Relaxed structures: Fm-3m LaP(100) on P3121 BiPO4(10-10)

5 cells of LaP(100) on 2 of BiPO4(10-10), with [031] along [1-213]; the film is strained by +2.8% and −4.7% in the plane and +0.6% along its normal. The learned potential PET-MAD placed the film on the substrate, for up to three pairs of terminations. DFT then relaxed up to 6 Å on each side of the interface, with the rest of the substrate held and the rest of the film rigid, and the same atoms of each slab alone.

The interface (18 Bi, 40 La, 72 O and 58 P atoms), relaxed in r2SCAN+rVV10:
188
Lattice="6.4439 6.9527 0 -6.4439 6.9527 0 0 0 56" pbc="T T F"
O -3.292 8.64 7.212
O 3.152 8.64 7.212
O -1.29 6.985 7.5
O 5.154 6.985 7.5
P -2.158 7.973 8.193
P 4.286 7.973 8.193
Bi -4.974 8.034 8.387
Bi 1.47 8.034 8.387
O -1.218 2.151 8.752
O -1.218 9.103 8.752
O -3.237 4.658 9.251
O 3.207 4.658 9.251
O -3.097 7.484 9.374
O 3.347 7.484 9.374
O 1.252 2.928 9.479
O 1.252 9.881 9.479
Bi -1.199 3.725 10.219
P 2.279 3.913 10.221
Bi -1.199 10.678 10.219
P 2.279 10.866 10.221
O 1.354 4.788 11.088
O -3.17 10.019 11.097
O 3.274 10.019 11.097
O 1.354 11.74 11.088
O -0.821 1.936 11.582
O -0.821 8.889 11.582
O -1.111 4.829 12.437
O -1.111 11.781 12.437
O -5.628 7.21 12.518
O 0.816 7.21 12.518
P 0 1.528 12.825
P 0 8.48 12.825
Bi -3.222 8.619 13.065
Bi 3.222 8.619 13.065
O 1.028 2.611 13.2
O -3.176 6.088 13.18
O 3.268 6.088 13.18
O 1.027 9.564 13.2
Bi 1.074 5.143 13.315
Bi 1.074 12.095 13.315
P -2.148 5.004 13.555
P 4.296 5.004 13.555
O -2.99 3.75 13.833
O 3.454 3.75 13.833
O -1.028 1.31 13.951
O -1.028 8.263 13.951
O -1.306 5.39 14.78
O -1.306 12.343 14.78
O -3.454 8.242 15.254
O 2.99 8.242 15.254
O -5.323 6.508 15.449
O 1.12 6.508 15.449
Bi -1.074 7.097 16.201
Bi 5.37 7.097 16.201
P -4.296 7.374 16.201
P 2.148 7.374 16.201
O -3.268 6.508 16.952
O 3.176 6.508 16.952
O -5.138 8.242 17.147
O 1.306 8.242 17.147
O -0.842 5.39 17.622
O -0.842 12.343 17.622
O -1.12 1.31 18.45
O -1.12 8.263 18.45
O 0.842 3.75 18.568
O 0.842 10.703 18.568
P 0 5.004 18.846
P 0 11.957 18.846
Bi -3.222 5.143 19.087
Bi 3.222 5.143 19.087
O -5.416 6.088 19.221
O 1.028 6.088 19.221
O -3.176 9.564 19.201
O 3.268 9.564 19.201
Bi 1.074 1.666 19.336
Bi 1.074 8.619 19.336
P -2.139 8.495 19.577
P 4.305 8.495 19.581
O -2.958 7.24 19.939
O 3.464 7.234 19.866
O -1.033 4.793 19.975
O -1.023 11.725 19.975
O -1.289 1.984 20.764
O -1.233 8.934 20.754
O 1.117 3.273 21.112
O -3.394 4.701 21.284
O 3.074 4.849 21.323
O 1.073 10.111 21.676
P 2.15 3.888 22.109
Bi -0.796 3.606 22.254
Bi -1.129 10.456 22.273
P 2.242 10.872 22.348
O -3.346 9.718 22.621
O 0.029 1.593 22.848
O -1.75 6.569 22.846
Bi -4.014 7.14 23.018
O 3.198 9.882 23.055
O 1.296 4.551 23.167
O 1.691 11.922 23.347
O -0.647 8.796 23.541
P -1.284 7.466 24.011
P -0.321 1.141 24.289
O 4.942 7.084 24.267
Bi 2.754 7.788 24.331
O -2.688 7.752 24.712
O -5.411 7.47 24.77
O -0.273 6.812 24.921
O -0.746 2.393 25.04
P 2.63 8.28 26.767
La -3.852 8.213 27
La -1.184 2.796 27.32
La -0.011 6.779 27.261
P -1.243 9.656 27.345
La 1.263 11.162 27.306
P 1.402 4.106 27.383
P -2.589 5.433 27.394
La 3.976 5.377 27.398
P -0.007 13.794 27.538
La 1.35 4.071 30.335
La -2.547 5.511 30.332
P 3.897 5.512 30.324
P 0.077 6.886 30.322
P -3.811 8.263 30.33
La -1.248 9.613 30.306
P 1.352 10.998 30.282
P -1.265 2.7 30.355
La -6.38 6.911 30.376
La 2.629 8.268 30.424
La -1.233 2.71 33.373
P 1.345 4.1 33.373
P -2.521 5.491 33.373
La 3.922 5.491 33.373
La 0.056 6.881 33.373
La -3.81 8.272 33.373
P 2.634 8.272 33.373
P -1.233 9.662 33.373
La 1.345 11.053 33.373
P 0.056 13.834 33.373
P -1.233 2.71 36.416
La 1.345 4.1 36.416
La -2.521 5.491 36.416
P 3.922 5.491 36.416
P 0.056 6.881 36.416
P -3.81 8.272 36.416
La 2.634 8.272 36.416
La -1.233 9.662 36.416
P 1.345 11.053 36.416
La 0.056 13.834 36.416
La -1.233 2.71 39.459
P 1.345 4.1 39.459
P -2.521 5.491 39.459
La 3.922 5.491 39.459
La 0.056 6.881 39.459
La -3.81 8.272 39.459
P 2.634 8.272 39.459
P -1.233 9.662 39.459
La 1.345 11.053 39.459
P 0.056 13.834 39.459
P -1.233 2.71 42.502
La 1.345 4.1 42.502
La -2.521 5.491 42.502
P 3.922 5.491 42.502
P 0.056 6.881 42.502
P -3.81 8.272 42.502
La 2.634 8.272 42.502
La -1.233 9.662 42.502
P 1.345 11.053 42.502
La 0.056 13.834 42.502
La -1.232 2.718 45.492
P 1.343 4.109 45.521
P -2.524 5.5 45.521
La 3.923 5.499 45.492
La 0.057 6.889 45.492
La -3.809 8.28 45.492
P 2.631 8.28 45.521
P -1.235 9.671 45.521
La 1.346 11.061 45.492
P 0.054 13.843 45.521
La 1.347 4.112 48.443
La -2.519 5.503 48.443
La -6.386 6.893 48.443
La 2.636 8.284 48.443
La -1.231 9.674 48.443
P -1.231 2.72 48.495
P 3.924 5.501 48.495
P 0.058 6.892 48.495
P -3.808 8.282 48.495
P 1.347 11.063 48.495

The strained slab of Fm-3m LaP(100) alone (40 La and 40 P atoms), relaxed in r2SCAN+rVV10:
80
Lattice="6.4439 6.9527 0 -6.4439 6.9527 0 0 0 34.56" pbc="T T F"
La -0.534 3.428 6.725
La -4.401 4.819 6.725
P 2.043 4.82 6.707
P -1.823 6.211 6.707
La 4.621 6.21 6.725
P -5.689 7.601 6.707
La 0.755 7.6 6.725
La -3.112 8.991 6.725
P 3.332 8.992 6.707
P -0.535 10.383 6.707
P -0.534 3.427 9.682
P -4.4 4.817 9.682
La 2.044 4.816 9.685
La -1.822 6.207 9.685
P 4.621 6.208 9.682
La -5.689 7.597 9.685
P 0.755 7.598 9.682
P -3.112 8.989 9.682
La 3.333 8.987 9.685
La -0.533 10.378 9.685
La -0.533 3.422 12.718
La -4.4 4.813 12.718
P 2.044 4.813 12.718
P -1.822 6.203 12.718
La 4.622 6.203 12.718
P -5.688 7.594 12.718
La 0.755 7.594 12.718
La -3.111 8.984 12.718
P 3.333 8.984 12.718
P -0.533 10.375 12.718
P -0.533 3.422 15.761
P -4.4 4.813 15.761
La 2.044 4.813 15.761
La -1.822 6.203 15.761
P 4.622 6.203 15.761
La -5.688 7.594 15.761
P 0.755 7.594 15.761
P -3.111 8.984 15.761
La 3.333 8.984 15.761
La -0.533 10.375 15.761
La -0.533 3.422 18.804
La -4.4 4.813 18.804
P 2.044 4.813 18.804
P -1.822 6.203 18.804
La 4.622 6.203 18.804
P -5.688 7.594 18.804
La 0.755 7.594 18.804
La -3.111 8.984 18.804
P 3.333 8.984 18.804
P -0.533 10.375 18.804
P -0.533 3.422 21.847
P -4.4 4.813 21.847
La 2.044 4.813 21.847
La -1.822 6.203 21.847
P 4.622 6.203 21.847
La -5.688 7.594 21.847
P 0.755 7.594 21.847
P -3.111 8.984 21.847
La 3.333 8.984 21.847
La -0.533 10.375 21.847
La -0.532 3.43 24.837
La -4.399 4.82 24.837
La 4.623 6.211 24.837
La 0.756 7.601 24.837
La -3.11 8.992 24.837
P 2.042 4.821 24.866
P -1.824 6.212 24.866
P -5.691 7.602 24.866
P 3.331 8.993 24.866
P -0.536 10.383 24.866
P -0.532 3.432 27.84
P -4.398 4.823 27.84
La 2.046 4.824 27.787
La -1.82 6.215 27.787
P 4.623 6.214 27.84
La -5.686 7.605 27.787
P 0.757 7.604 27.84
P -3.109 8.995 27.84
La 3.335 8.996 27.787
La -0.531 10.386 27.787
